Relaxed point defects in SrPbTaAlO6 (F-43m)

Each is one defect in a periodic cell, named by the atoms that it adds and removes. Nearby atoms may have rearranged, and its site needn't be the most stable one. Unless it was free, the lattice is the bulk crystal's, which may come from another functional.

N in place of one O atom (Al6NO35Pb6Sr6Ta6, charge +1, atomic moments summing to 1.5 μB), loosely relaxed in r2SCAN:
60
Lattice="3.9089 7.8178 3.9089 -7.8178 3.9089 3.9089 -3.9089 -3.9089 7.8178" pbc="T T T"
Pb -1.968 2 1.998
O -1.917 -0.004 3.901
O 0.012 1.924 3.899
O -3.894 1.995 3.915
N -5.773 3.91 3.912
Al -3.808 3.912 3.915
O -1.957 3.896 3.896
Ta 0.025 3.922 3.923
O -0.021 5.9 3.92
O -3.898 3.923 5.827
O -0.018 7.822 5.83
O -3.91 -0.011 5.897
Pb -5.867 1.908 5.948
Sr -1.944 1.955 5.868
O -7.798 3.903 5.879
O -0.002 3.907 5.905
Sr -5.865 5.919 5.928
Pb -1.954 5.875 5.866
Sr 1.934 5.851 5.887
O -3.917 7.815 5.898
O -3.889 -1.936 7.822
O -5.825 -0.012 7.819
Al -3.907 -0.01 7.817
O -1.995 -0.005 7.814
O -3.914 1.918 7.802
O -7.813 1.989 7.822
Al -7.811 3.916 7.811
O -5.898 3.903 7.799
Ta -3.905 3.921 7.821
O -1.919 3.908 7.845
Al -0.003 3.909 7.823
O 0.007 5.831 7.827
O -3.912 5.906 7.832
O -5.815 7.845 7.831
Al -3.903 7.832 7.821
O -1.99 7.827 7.818
Ta -0.012 7.829 7.81
O -3.883 9.76 7.806
O -3.892 0.008 9.739
Pb -1.984 1.928 9.726
Pb -9.783 2.017 9.694
O -7.824 3.909 9.732
O -3.894 7.84 9.741
O -7.817 -0.017 9.813
Sr -5.854 1.959 9.767
O -3.937 3.895 9.803
O 0.028 3.911 9.755
Pb -5.869 5.859 9.774
Sr -1.978 5.883 9.752
O -7.814 1.912 11.729
Ta -7.83 3.899 11.721
O -5.847 3.908 11.727
Al -3.947 3.908 11.723
O -2.056 3.91 11.719
Ta -0.146 3.91 11.725
O -3.933 5.829 11.711
O -7.825 5.896 11.733
O -5.9 7.824 11.732
Ta -3.919 7.806 11.729
Sr -5.887 5.808 13.624

N in place of one O atom (Al6NO35Pb6Sr6Ta6, atomic moments summing to 0.7 μB), loosely relaxed in r2SCAN:
60
Lattice="3.9089 7.8178 3.9089 -7.8178 3.9089 3.9089 -3.9089 -3.9089 7.8178" pbc="T T T"
Pb -1.955 1.934 1.949
O -1.938 0.007 3.939
O 0.005 1.919 3.919
O -3.923 1.993 3.915
N -5.824 3.92 3.908
Al -3.868 3.91 3.908
O -1.979 3.898 3.919
Ta 0.001 3.91 3.905
O -0.032 5.898 3.907
O -3.878 3.899 5.837
O -0.019 7.822 5.838
O -3.926 0.006 5.904
Pb -5.845 1.967 5.899
Sr -1.955 1.954 5.868
O -7.898 3.913 5.906
O 0.003 3.916 5.903
Sr -5.867 5.877 5.883
Pb -1.954 5.862 5.855
Sr 1.942 5.874 5.869
O -3.918 7.825 5.9
O -3.924 -1.922 7.813
Ta -7.817 0.003 7.813
O -5.831 0.002 7.794
Al -3.911 0.003 7.817
O -1.997 -0.024 7.803
O -3.918 1.919 7.819
O -7.838 1.995 7.817
Al -7.833 3.912 7.818
O -5.911 3.894 7.776
Ta -3.911 3.916 7.816
O -1.932 3.917 7.819
Al -0.014 3.916 7.823
O -0.01 5.834 7.823
O -3.929 5.903 7.818
O -5.833 7.84 7.821
Al -3.917 7.825 7.819
O -2.005 7.829 7.834
Ta -0.016 7.82 7.83
O -3.914 9.749 7.815
O -3.92 -0.01 9.736
Pb -9.756 1.957 9.742
O -7.813 3.899 9.737
O -0.071 3.911 9.73
O -3.936 7.824 9.737
O -7.776 0.013 9.795
Sr -5.865 1.958 9.773
Pb -1.951 2.002 9.787
O -3.942 3.91 9.802
Pb -5.87 5.877 9.776
Sr -1.964 5.862 9.777
O -7.808 1.919 11.731
Ta -7.83 3.914 11.733
O -5.845 3.917 11.73
Al -3.936 3.913 11.728
O -2.053 3.905 11.719
Ta -0.041 3.914 11.728
O -3.932 5.837 11.724
O -7.835 5.902 11.718
O -5.909 7.824 11.767
Sr -5.866 5.862 13.664

N in place of one O atom (Al13NO77Pb13Sr13Ta13, charge -1), loosely relaxed in r2SCAN:
130
Lattice="-3.9089 -11.7267 0 0 -3.9089 -11.7267 11.7267 0 -3.9089" pbc="T T T"
Pb 5.897 -13.756 -13.758
O 7.819 -11.727 -13.715
Sr 5.866 -9.778 -13.681
Pb 5.876 -5.866 -13.681
Sr 9.781 -5.84 -13.705
O 7.8 -3.911 -13.709
O 3.896 -11.714 -13.647
O 7.819 -7.822 -13.648
O 0.054 -13.703 -11.733
O 7.824 -13.717 -11.718
O 3.897 -13.646 -11.715
O -1.986 -11.752 -11.729
Ta 0.009 -11.718 -11.731
O 1.995 -11.707 -11.727
Al 3.914 -11.729 -11.731
O 5.83 -11.717 -11.713
Ta 7.81 -11.731 -11.731
O 3.91 -9.808 -11.728
O 0 -9.731 -11.727
O 7.828 -9.739 -11.728
Al -0.004 -7.817 -11.725
O 1.924 -7.795 -11.724
Ta 3.921 -7.825 -11.721
O 5.909 -7.833 -11.729
Al 7.826 -7.818 -11.728
O 9.741 -7.819 -11.727
O -0.061 -5.917 -11.727
O 7.82 -5.898 -11.726
O 3.96 -5.841 -11.719
Ta 0.102 -3.909 -11.725
N 2 -3.906 -11.727
Al 3.941 -3.91 -11.725
O 5.84 -3.914 -11.72
Ta 7.822 -3.904 -11.719
O 9.803 -3.905 -11.7
Pb 1.974 -5.779 -9.858
Sr -1.942 -13.673 -9.764
Pb 1.963 -13.682 -9.77
Sr 5.864 -13.68 -9.77
O 3.901 -11.725 -9.813
Pb -1.951 -9.762 -9.755
Sr 1.955 -9.766 -9.77
Pb 5.873 -9.768 -9.759
O -0.006 -7.828 -9.807
O 7.82 -7.821 -9.807
Sr 5.883 -5.871 -9.761
Pb 9.772 -5.878 -9.767
O 3.96 -3.917 -9.792
O -0.002 -11.724 -9.74
O 7.834 -11.727 -9.736
O 3.921 -7.828 -9.735
O -0.065 -3.903 -9.717
O 7.807 -3.909 -9.729
O 0.001 -13.648 -7.821
O -1.921 -11.73 -7.82
Al -0.003 -11.725 -7.821
O 1.913 -11.722 -7.822
Ta 3.907 -11.731 -7.823
O 5.891 -11.727 -7.847
Al 7.816 -11.727 -7.819
O -0.004 -9.806 -7.817
O 7.815 -9.81 -7.828
O 3.909 -9.74 -7.821
Ta 0.013 -7.805 -7.826
O 1.992 -7.834 -7.802
Al 3.91 -7.818 -7.817
O 5.831 -7.819 -7.817
Ta 7.831 -7.83 -7.806
O 3.92 -5.9 -7.802
O -0.005 -5.826 -7.81
O 7.817 -5.831 -7.814
Al -0.002 -3.909 -7.815
O 1.924 -3.909 -7.841
Ta 3.919 -3.914 -7.809
O 5.905 -3.907 -7.793
Al 7.825 -3.907 -7.809
O 9.738 -3.919 -7.833
O 7.808 -1.989 -7.826
O -0.008 -11.73 -5.902
O 7.752 -11.732 -5.918
Sr -1.947 -9.768 -5.867
Pb 1.952 -9.759 -5.875
O 3.908 -7.819 -5.896
Sr 1.949 -5.861 -5.864
Pb 5.871 -5.875 -5.872
Sr 9.773 -5.865 -5.863
O 0.015 -3.907 -5.898
O 7.817 -3.923 -5.896
Pb 1.952 -1.954 -5.861
Sr 5.867 -1.957 -5.864
O 3.899 -11.729 -5.839
Sr 5.869 -9.796 -5.841
O -0.001 -7.814 -5.829
O 7.811 -7.808 -5.827
O 3.896 -3.904 -5.823
Pb 9.808 -1.877 -5.789
O -1.985 -11.729 -3.884
Ta 0.009 -11.721 -3.915
O 1.993 -11.731 -3.927
Al 3.906 -11.728 -3.912
O 5.777 -11.728 -3.908
O 3.89 -9.799 -3.907
O 0.012 -9.737 -3.922
O 7.752 -9.718 -3.908
O -1.919 -7.801 -3.924
Al -0.005 -7.819 -3.907
O 1.913 -7.811 -3.912
Ta 3.906 -7.812 -3.905
O 5.889 -7.795 -3.907
Al 7.813 -7.819 -3.908
O 0.001 -5.896 -3.909
O 7.821 -5.907 -3.905
O 3.893 -5.823 -3.909
Ta -0.009 -3.904 -3.905
O 1.986 -3.901 -3.903
Al 3.906 -3.908 -3.906
O 5.824 -3.923 -3.909
Ta 7.817 -3.918 -3.915
O 9.8 -3.93 -3.905
O 3.915 -1.988 -3.906
O 0.004 -1.918 -3.915
O 7.8 -1.931 -3.911
Sr 1.967 -9.771 -1.955
O 0.011 -7.804 -1.99
Pb 1.955 -5.862 -1.965
O 3.911 -3.908 -1.986
Sr 1.969 -1.961 -1.96
O 0.056 -11.72 -1.931
Pb -1.939 -9.861 -1.861
O 0.002 -3.911 -1.919
